Relaxed crystal structures

MoCu6 (P6/mcc), relaxed in r2SCAN:
{"group": "P6/mcc", "cell": {"a": 6.587, "c": 4.595}, "sites": [["Mo", "2a", 0, 0, 0.25], ["Cu", "12l", 0.1359, 0.4292, 0]]}

MoCu6 (P-1), relaxed in r2SCAN:
{"group": "P-1", "cell": {"a": 2.588, "b": 4.368, "c": 82.932, "alpha": 87.66, "beta": 89.91, "gamma": 89.98}, "sites": [["Mo", "1a", 0, 0, 0], ["Mo", "2i", 0.3241, 0.4876, 0.016], ["Mo", "2i", 0.6546, -0.025, 0.0323], ["Mo", "2i", -0.0261, 0.4629, 0.048], ["Mo", "2i", 0.3134, -0.0501, 0.0647], ["Mo", "2i", 0.6454, 0.4388, 0.079], ["Cu", "2i", 0.8594, 0.9242, 0.0968], ["Cu", "2i", 0.246, 0.4159, 0.1067], ["Cu", "2i", 0.76, 0.3825, 0.1311], ["Cu", "2i", 0.2797, 0.8919, 0.1254], ["Cu", "2i", 0.7671, 0.7542, 0.1526], ["Cu", "2i", 0.2631, 0.2406, 0.1548], ["Cu", "2i", 0.7631, 1.0683, 0.1789], ["Cu", "2i", 0.2641, 0.5752, 0.1782], ["Cu", "2i", 0.7626, 0.3947, 0.2031], ["Cu", "2i", 0.2624, 0.8924, 0.2034], ["Cu", "2i", 0.7615, 0.7148, 0.228], ["Cu", "2i", 0.2616, 0.2155, 0.2279], ["Cu", "2i", 0.7605, 1.0369, 0.2527], ["Cu", "2i", 0.2605, 0.5365, 0.2527], ["Cu", "2i", 0.7594, 0.358, 0.2775], ["Cu", "2i", 0.2594, 0.858, 0.2774], ["Cu", "2i", 0.7584, 0.6793, 0.3022], ["Cu", "2i", 0.2584, 0.1792, 0.3022], ["Cu", "2i", 0.7574, 1.0006, 0.3269], ["Cu", "2i", 0.2574, 0.5006, 0.3269], ["Cu", "2i", 0.7563, 0.322, 0.3516], ["Cu", "2i", 0.2563, 0.8219, 0.3516], ["Cu", "2i", 0.7553, 0.6434, 0.3764], ["Cu", "2i", 0.2553, 0.1433, 0.3764], ["Cu", "2i", 0.7542, 0.9647, 0.4011], ["Cu", "2i", 0.2542, 0.4646, 0.4011], ["Cu", "2i", 0.7532, 0.286, 0.4258], ["Cu", "2i", 0.2531, 0.786, 0.4258], ["Cu", "2i", 0.7521, 0.6073, 0.4505], ["Cu", "2i", 0.2521, 0.1073, 0.4505], ["Cu", "2i", 0.751, 0.9287, 0.4753], ["Cu", "2i", 0.2511, 0.4286, 0.4753], ["Cu", "2i", 0.75, 0.25, 0.5]]}

MoCu6 (P-1), relaxed in r2SCAN:
{"group": "P-1", "cell": {"a": 2.579, "b": 5.138, "c": 64.329, "alpha": 89, "beta": 87.77, "gamma": 93.63}, "sites": [["Mo", "1a", 0, 0, 0], ["Mo", "1e", 0.5, 0.5, 0], ["Mo", "2i", 0.7144, 0.2412, 0.0357], ["Mo", "2i", 0.2147, 0.7413, 0.0352], ["Mo", "2i", 1.0006, 0.9848, 0.0712], ["Mo", "2i", 0.3566, 0.48, 0.0712], ["Cu", "2i", 0.6449, 0.2243, 0.1042], ["Cu", "2i", 0.6433, 0.7241, 0.105], ["Cu", "2i", 1.1117, 0.4653, 0.1321], ["Cu", "2i", 1.1216, 0.9695, 0.1321], ["Cu", "2i", 0.5894, 0.2105, 0.1594], ["Cu", "2i", 0.5897, 0.7106, 0.1591], ["Cu", "2i", 1.0631, 0.4542, 0.1865], ["Cu", "2i", 1.0617, 0.9532, 0.1865], ["Cu", "2i", 0.5353, 0.1969, 0.2138], ["Cu", "2i", 0.5352, 0.6968, 0.2138], ["Cu", "2i", 1.008, 0.4399, 0.241], ["Cu", "2i", 1.0081, 0.9401, 0.241], ["Cu", "2i", 0.4809, 0.1832, 0.2683], ["Cu", "2i", 0.4809, 0.6832, 0.2683], ["Cu", "2i", 0.9537, 0.4263, 0.2956], ["Cu", "2i", 0.9538, 0.9263, 0.2956], ["Cu", "2i", 0.4266, 0.1695, 0.3228], ["Cu", "2i", 0.4266, 0.6695, 0.3228], ["Cu", "2i", 0.8995, 0.4127, 0.3501], ["Cu", "2i", 0.8994, 0.9126, 0.3501], ["Cu", "2i", 0.3723, 0.1558, 0.3773], ["Cu", "2i", 0.3722, 0.6558, 0.3773], ["Cu", "2i", 0.8451, 0.3989, 0.4046], ["Cu", "2i", 0.8451, 0.899, 0.4046], ["Cu", "2i", 0.3179, 0.1421, 0.4319], ["Cu", "2i", 0.318, 0.6421, 0.4319], ["Cu", "2i", 0.7908, 0.3853, 0.4591], ["Cu", "2i", 0.7907, 0.8853, 0.4591], ["Cu", "2i", 0.2636, 0.1284, 0.4864], ["Cu", "2i", 0.2636, 0.6284, 0.4864]]}

MoCu6 (P3), relaxed in r2SCAN:
{"group": "P3", "cell": {"a": 4.388, "c": 56.028}, "sites": [["Mo", "1a", 0, 0, 0], ["Mo", "1b", "1/3", "2/3", 0.0163], ["Mo", "1c", "2/3", "1/3", 0.0338], ["Mo", "1a", 0, 0, 0.0483], ["Mo", "1b", "1/3", "2/3", 0.0677], ["Mo", "1c", "2/3", "1/3", 0.0816], ["Mo", "1c", "2/3", "1/3", 0.9836], ["Mo", "1b", "1/3", "2/3", 0.9667], ["Mo", "1a", 0, 0, 0.9503], ["Mo", "1c", "2/3", "1/3", 0.935], ["Mo", "1b", "1/3", "2/3", 0.9182], ["Cu", "1a", 0, 0, 0.0922], ["Cu", "1a", 0, 0, 0.9011], ["Cu", "1c", "2/3", "1/3", 0.8923], ["Cu", "3d", 0.3465, -0.0016, 0.1246], ["Cu", "1a", 0, 0, 0.1612], ["Cu", "1b", "1/3", "2/3", 0.1621], ["Cu", "1c", "2/3", "1/3", 0.1616], ["Cu", "3d", 0.668, 0.0011, 0.1984], ["Cu", "3d", 0.333, -0.001, 0.2351], ["Cu", "1a", 0, 0, 0.2719], ["Cu", "1b", "1/3", "2/3", 0.2721], ["Cu", "1c", "2/3", "1/3", 0.2718], ["Cu", "3d", 0.667, 0.0004, 0.3087], ["Cu", "3d", 0.3331, -0.0005, 0.3455], ["Cu", "1a", 0, 0, 0.3823], ["Cu", "1b", "1/3", "2/3", 0.3824], ["Cu", "1c", "2/3", "1/3", 0.3823], ["Cu", "3d", 0.6668, 0.0002, 0.4191], ["Cu", "3d", 0.3332, -0.0003, 0.4559], ["Cu", "1a", 0, 0, 0.4927], ["Cu", "1b", "1/3", "2/3", 0.4928], ["Cu", "1c", "2/3", "1/3", 0.4927], ["Cu", "3d", 0.6668, 0.0001, 0.5295], ["Cu", "3d", 0.3333, -0.0002, 0.5663], ["Cu", "1a", 0, 0, 0.6031], ["Cu", "1b", "1/3", "2/3", 0.6031], ["Cu", "1c", "2/3", "1/3", 0.6031], ["Cu", "3d", 0.6668, 0, 0.6399], ["Cu", "3d", 0.3334, -0.0002, 0.6767], ["Cu", "1a", 0, 0, 0.7135], ["Cu", "1b", "1/3", "2/3", 0.7135], ["Cu", "1c", "2/3", "1/3", 0.7135], ["Cu", "3d", 0.6669, -0.0003, 0.7503], ["Cu", "3d", 0.3346, 0.0008, 0.7871], ["Cu", "1a", 0, 0, 0.8234], ["Cu", "1b", "1/3", "2/3", 0.8236], ["Cu", "1c", "2/3", "1/3", 0.8245], ["Cu", "3d", 0.667, 0.9829, 0.8606]]}

MoCu6 (R-3), relaxed in r2SCAN:
{"group": "R-3", "cell": {"a": 6.806, "c": 6.359}, "sites": [["Mo", "3a", 0, 0, 0], ["Cu", "18f", 0.1391, 0.4297, 0.0028]]}

MoCu6 (P-1), no spin, relaxed in r2SCAN:
{"group": "P-1", "cell": {"a": 2.585, "b": 4.321, "c": 38.102, "alpha": 88.65, "beta": 91.4, "gamma": 89.97}, "sites": [["Mo", "1a", 0, 0, 0], ["Mo", "2i", 0.3379, 0.4926, 0.0351], ["Mo", "2i", 0.6462, -0.0154, 0.0711], ["Cu", "2i", 0.0841, 0.4782, 0.0997], ["Cu", "2i", 0.141, 0.968, 0.1369], ["Cu", "2i", 0.6196, 0.4615, 0.1533], ["Cu", "2i", 0.1434, 0.3972, 0.2061], ["Cu", "2i", 0.6461, 0.9071, 0.197], ["Cu", "2i", 0.1634, 0.758, 0.2551], ["Cu", "2i", 0.6634, 0.2481, 0.2581], ["Cu", "2i", 0.1828, 0.0841, 0.3112], ["Cu", "2i", 0.6824, 0.5885, 0.3103], ["Cu", "2i", 0.2016, 0.4194, 0.3646], ["Cu", "2i", 0.7021, 0.9181, 0.365], ["Cu", "2i", 0.2212, 0.7507, 0.419], ["Cu", "2i", 0.7209, 0.2514, 0.4188], ["Cu", "2i", 0.2403, 0.0837, 0.4729], ["Cu", "2i", 0.7404, 0.5837, 0.473]]}

MoCu6 (P-1), relaxed in r2SCAN:
{"group": "P-1", "cell": {"a": 2.588, "b": 4.344, "c": 45.435, "alpha": 87.74, "beta": 89.86, "gamma": 89.96}, "sites": [["Mo", "2i", 0.0011, 0.2319, 0.0441], ["Mo", "2i", 0.2845, 0.2796, 0.9263], ["Mo", "2i", 0.3431, 0.7442, 0.0145], ["Cu", "2i", 0.2233, 0.7977, 0.8579], ["Cu", "2i", 0.2346, 0.5855, 0.7705], ["Cu", "2i", 0.2362, 0.2254, 0.8198], ["Cu", "2i", 0.2373, 0.9508, 0.7264], ["Cu", "2i", 0.2401, 0.3096, 0.6808], ["Cu", "2i", 0.2425, 0.6703, 0.6357], ["Cu", "2i", 0.245, 0.0301, 0.5904], ["Cu", "2i", 0.2475, 0.3901, 0.5452], ["Cu", "2i", 0.2495, 0.703, 0.1295], ["Cu", "2i", 0.2499, 0.7501, 0.5], ["Cu", "2i", 0.2526, 0.1101, 0.4548], ["Cu", "2i", 0.255, 0.47, 0.4095], ["Cu", "2i", 0.2575, 0.8302, 0.3643], ["Cu", "2i", 0.2601, 0.1898, 0.319], ["Cu", "2i", 0.2625, 0.5519, 0.2741], ["Cu", "2i", 0.2646, 0.9076, 0.2278], ["Cu", "2i", 0.2692, 0.2837, 0.1857], ["Cu", "2i", 0.2949, 0.2113, 0.0976]]}

MoCu6 (P21/m), no spin, relaxed in r2SCAN:
{"group": "P2_1/m", "cell": {"a": 2.597, "b": 4.212, "c": 77.878, "beta": 89.4}, "sites": [["Mo", "2e", 0.1562, 0.25, 0.0085], ["Mo", "2e", 0.4791, 0.75, 0.0263], ["Mo", "2e", 0.7887, 0.25, 0.0434], ["Mo", "2e", 0.1131, 0.75, 0.0611], ["Mo", "2e", 0.4069, 0.25, 0.0786], ["Cu", "2e", 0.8819, 0.25, 0.1105], ["Cu", "2e", 0.3657, 0.25, 0.1388], ["Cu", "2e", 0.8543, 0.25, 0.1665], ["Cu", "2e", 0.345, 0.25, 0.194], ["Cu", "2e", 0.8362, 0.25, 0.2215], ["Cu", "2e", 0.3277, 0.25, 0.249], ["Cu", "2e", 0.8192, 0.25, 0.2764], ["Cu", "2e", 0.3108, 0.25, 0.3038], ["Cu", "2e", 0.8023, 0.25, 0.3313], ["Cu", "2e", 0.2938, 0.25, 0.3587], ["Cu", "2e", 0.7853, 0.25, 0.3861], ["Cu", "2e", 0.2768, 0.25, 0.4136], ["Cu", "2e", 0.7683, 0.25, 0.441], ["Cu", "2e", 0.2598, 0.25, 0.4685], ["Cu", "2e", 0.7514, 0.25, 0.4959], ["Cu", "2e", 0.8486, 0.75, 0.0935], ["Cu", "2e", 0.3564, 0.75, 0.1205], ["Cu", "2e", 0.8556, 0.75, 0.1476], ["Cu", "2e", 0.3495, 0.75, 0.1749], ["Cu", "2e", 0.8417, 0.75, 0.2023], ["Cu", "2e", 0.3334, 0.75, 0.2298], ["Cu", "2e", 0.825, 0.75, 0.2572], ["Cu", "2e", 0.3165, 0.75, 0.2846], ["Cu", "2e", 0.8081, 0.75, 0.3121], ["Cu", "2e", 0.2996, 0.75, 0.3395], ["Cu", "2e", 0.7911, 0.75, 0.3669], ["Cu", "2e", 0.2826, 0.75, 0.3944], ["Cu", "2e", 0.7741, 0.75, 0.4218], ["Cu", "2e", 0.2656, 0.75, 0.4492], ["Cu", "2e", 0.7571, 0.75, 0.4767]]}
